Relaxed structures from a DFT study of Ga on Si's site next to Ge on Si's site in SiO2 (P3221)

They can include metastable forms, forms that only their symmetry keeps from distorting, and reference structures, such as a clean host or a free molecule. Many lattices were held, and may come from another functional. Learned potentials proposed many of the starting structures, and made any amorphous part.

A supercell with the defect (1 Ga, 1 Ge, 96 O and 46 Si atoms, charge -1), relaxed in r2SCAN:
144
Lattice="-12.2981 4.2602 0 -2.4596 -12.7805 0 7.3788 4.2602 10.8321" pbc="T T T"
Si -6.024 -10.507 0.013
Si -8.5 -6.279 0.043
Ga -13.441 -6.106 0.028
Si -8.537 2.293 0.008
O -4.567 -10.275 0.648
O -7.01 -6.014 0.61
O -2.179 -5.998 0.598
O -11.723 -5.94 0.558
O -9.566 -1.791 0.64
O -4.633 -1.767 0.642
O -11.99 2.464 0.637
O -7.054 2.483 0.621
O -4.587 -6.772 1.171
O -12.026 -2.524 1.17
O -7.091 -2.499 1.156
O -2.167 -2.5 1.153
O -9.516 1.736 1.174
O -4.585 1.774 1.169
O -9.392 -6.79 1.29
O -2.109 -11.049 1.404
Si -10.918 -6.516 1.797
Si -6.05 -6.529 1.804
Si -1.204 -6.538 1.773
Si -8.551 -2.268 1.803
Si -3.626 -2.277 1.804
Si -10.982 1.982 1.803
Si -6.055 1.992 1.789
Si -3.6 -10.783 1.86
O -11.52 -7.889 2.419
O -6.595 -7.907 2.443
O -1.744 -7.901 2.44
O -11.497 0.59 2.44
O -6.586 0.606 2.423
O -1.785 0.632 2.449
O -9.049 -3.652 2.458
O -4.142 -3.663 2.451
O -1.113 -5.407 2.936
O -3.658 -9.649 3.035
O -10.876 -5.455 3.038
O -6.006 -5.416 2.979
O -3.581 -1.178 2.99
O 1.37 -1.151 2.958
O -8.478 -1.135 2.955
O -6.007 3.104 2.961
Si -7.536 -8.527 3.603
Si -2.665 -8.523 3.616
Si -9.964 -4.279 3.636
Si -5.08 -4.264 3.625
Si -0.162 -4.28 3.587
Si -7.532 0.008 3.59
Si -2.665 -0.01 3.625
Si -10.005 4.285 3.573
O -8.482 -7.392 4.248
O -1.075 -3.108 4.215
O -8.463 1.16 4.229
O -3.562 -7.353 4.269
O -10.896 -3.129 4.278
O -6.015 -3.111 4.258
O -3.615 1.1 4.307
O 1.353 1.138 4.263
O -6.589 -0.602 4.75
O -9.069 3.666 4.744
O -1.704 -9.136 4.771
O -8.996 -4.864 4.794
O -4.158 -4.872 4.805
O 0.754 -4.9 4.767
O -1.682 -0.612 4.761
O -4.141 3.631 4.768
Si -8.521 -6.274 5.414
Si -3.622 -6.252 5.446
Si 1.313 -6.261 5.431
Si -6.073 -1.978 5.416
Si -1.138 -1.994 5.386
Si -8.539 2.29 5.385
Si -3.646 2.251 5.441
Si 1.283 2.264 5.415
O -7.048 -6.09 6.039
O 0.318 -1.751 6.037
O -4.606 -1.741 6.044
O -7.077 2.557 6.013
O -2.157 -6.008 6.076
O -9.542 -1.72 6.088
O -2.185 2.473 6.086
O 2.741 2.505 6.066
O -2.132 -2.508 6.545
O -4.603 -6.801 6.611
O 0.304 -6.773 6.587
O -7.087 -2.452 6.575
O 2.767 -2.479 6.559
O -4.65 1.782 6.616
O 0.284 1.764 6.589
O -7.081 6.031 6.575
Si -6.085 -6.626 7.225
Si -1.151 -6.521 7.233
Si -3.599 -2.303 7.185
Si 1.313 -2.241 7.215
Si -6.134 2.003 7.207
Si -1.172 1.985 7.249
Si 3.759 2.013 7.221
Si -8.529 -2.216 7.26
O -4.084 -3.749 7.712
O -6.719 0.62 7.771
O -4.178 4.745 7.796
O -1.685 -7.904 7.869
O -9.054 -3.624 7.854
O 0.779 -3.618 7.865
O -1.678 0.599 7.902
O 3.251 0.632 7.883
O -1.061 -5.41 8.401
O 3.787 -5.371 8.434
O -3.515 -1.216 8.381
O 1.368 -1.111 8.372
O -6.093 3.083 8.413
O -1.1 3.121 8.403
O 3.832 3.139 8.378
O -6.1 -5.597 8.458
Si 2.325 -8.509 9.024
Si -0.131 -4.257 9.041
Ge -5.17 -4.226 9.01
Si 2.281 0.041 9.035
Si -7.613 0.103 9.035
Si -5.106 4.208 9.013
Si -0.178 4.285 9.035
Si -2.616 -0.058 9.052
O -6.241 -2.971 9.431
O 3.697 -2.951 9.528
O 1.332 1.21 9.623
O -1.109 5.455 9.644
O 1.392 -7.372 9.683
O -1.08 -3.136 9.703
O -3.567 1.087 9.674
O -6.003 5.386 9.654
O 0.824 -4.868 10.192
O -1.669 -0.648 10.222
O -4.162 3.593 10.171
O 5.712 3.626 10.176
O 0.748 3.687 10.223
O -4.132 -4.801 10.303
O 3.167 -0.53 10.264
O -6.709 -0.261 10.286
Si 3.727 -1.953 10.801
Si -3.646 2.211 10.829
Si 6.229 2.246 10.82
Si 1.282 2.289 10.828
